Relaxed structures: Ta4CoSi

Films of Ta4CoSi with (101) faces were cut to different thicknesses. Each has the bulk's composition, and bare surfaces. Indices refer to the conventional cell of the ordered crystal (P4/mcc). The in-plane lattice was held at the bulk's, and all atoms relaxed.

The (101) surface of Ta4CoSi (P4/mcc), 3.9 Å film, relaxed in r2SCAN:
12
Lattice="6.1712 0 0 0 7.9243 0 0 0 15.6843" pbc="T T F"
Si 3.126 4.658 6.403
Ta 5.138 2.987 6.731
Ta 2.217 7.172 6.801
Co 0.01 0.612 6.961
Ta 2.11 2.368 7.29
Ta 5.027 6.208 7.547
Ta 1.144 4.831 8.137
Ta 4.061 0.747 8.394
Co 6.161 2.503 8.723
Ta 3.954 3.867 8.883
Ta 1.033 0.127 8.953
Si 3.046 6.381 9.281

The (101) surface of Ta4CoSi (P4/mcc), 3.9 Å film, relaxed in PBEsol:
12
Lattice="6.144 0 0 0 7.8862 0 0 0 15.6843" pbc="T T F"
Si 3.106 4.647 6.428
Ta 5.129 2.992 6.731
Ta 2.194 7.144 6.803
Co 0.019 0.636 6.948
Ta 2.106 2.358 7.307
Ta 5.029 6.189 7.539
Ta 1.115 4.797 8.146
Ta 4.038 0.742 8.377
Co 6.125 2.463 8.736
Ta 3.95 3.842 8.881
Ta 1.015 0.108 8.953
Si 3.038 6.339 9.256

The (101) surface of Ta4CoSi (P4/mcc), 5.8 Å film, relaxed in r2SCAN:
18
Lattice="6.1712 0 0 0 7.9243 0 0 0 17.6102" pbc="T T F"
Ta 5.136 2.927 6.738
Si 3.105 4.748 6.716
Ta 2.114 7.356 6.681
Co 0.103 0.757 6.885
Ta 2.088 2.326 7.282
Ta 5.201 6.393 7.363
Ta 0.95 4.717 8.443
Ta 4.047 0.782 8.451
Co 6.159 2.336 8.805
Si 3.025 6.298 8.805
Ta 4.047 3.89 9.159
Ta 0.95 7.879 9.167
Ta 5.201 6.203 10.247
Ta 2.088 2.346 10.328
Co 0.103 3.915 10.726
Ta 5.136 1.744 10.872
Ta 2.114 5.24 10.929
Si 3.105 7.848 10.894

The (101) surface of Ta4CoSi (P4/mcc), 5.8 Å film, relaxed in PBEsol:
18
Lattice="6.144 0 0 0 7.8862 0 0 0 17.6102" pbc="T T F"
Si 3.083 4.731 6.727
Ta 2.109 7.32 6.69
Ta 5.105 2.934 6.752
Co 0.098 0.756 6.886
Ta 2.087 2.318 7.299
Ta 5.181 6.358 7.367
Ta 4.033 0.779 8.449
Ta 0.945 4.695 8.45
Co 6.131 2.325 8.805
Si 3.017 6.268 8.805
Ta 4.033 3.871 9.161
Ta 0.945 7.841 9.161
Ta 5.181 6.177 10.243
Ta 2.087 2.331 10.311
Co 0.098 3.893 10.724
Ta 5.105 1.715 10.858
Ta 2.109 5.216 10.92
Si 3.083 7.804 10.883

The (101) surface of Ta4CoSi (P4/mcc), 7.7 Å film, relaxed in r2SCAN:
24
Lattice="6.1712 0 0 0 7.9243 0 0 0 19.5361" pbc="T T F"
Si 3.079 4.727 6.736
Ta 2.176 7.37 6.66
Co 0.115 0.734 6.849
Ta 5.091 2.911 6.752
Ta 2.052 2.32 7.335
Ta 5.212 6.385 7.259
Ta 4.088 0.752 8.447
Ta 0.932 4.759 8.478
Co 0.017 2.368 8.77
Si 3.095 6.252 8.798
Ta 0.973 7.867 9.102
Ta 4.112 3.842 9.169
Ta 2.059 2.388 10.367
Ta 5.198 6.286 10.434
Si 3.077 7.902 10.738
Co 6.154 3.861 10.766
Ta 5.239 1.47 11.058
Ta 2.083 5.477 11.089
Ta 4.119 3.909 12.201
Ta 0.959 7.768 12.277
Co 6.057 5.495 12.687
Si 3.092 1.502 12.8
Ta 1.08 3.318 12.784
Ta 3.995 6.783 12.876

The (101) surface of Ta4CoSi (P4/mcc), 7.7 Å film, relaxed in PBEsol:
24
Lattice="6.144 0 0 0 7.8862 0 0 0 19.5361" pbc="T T F"
Si 3.058 4.711 6.737
Ta 2.173 7.337 6.677
Ta 5.079 2.931 6.772
Co 0.109 0.738 6.866
Ta 5.188 6.352 7.27
Ta 2.053 2.312 7.359
Ta 4.081 0.751 8.455
Ta 0.925 4.738 8.468
Co 0.012 2.349 8.79
Si 3.079 6.222 8.802
Ta 0.969 7.834 9.112
Ta 4.088 3.823 9.169
Ta 2.056 2.377 10.367
Ta 5.175 6.251 10.424
Co 6.132 3.85 10.746
Si 3.065 7.863 10.734
Ta 5.219 1.461 11.068
Ta 2.063 5.449 11.082
Ta 4.091 3.887 12.177
Ta 0.956 7.733 12.266
Co 6.035 5.461 12.671
Si 3.086 1.488 12.799
Ta 1.065 3.268 12.764
Ta 3.971 6.749 12.859
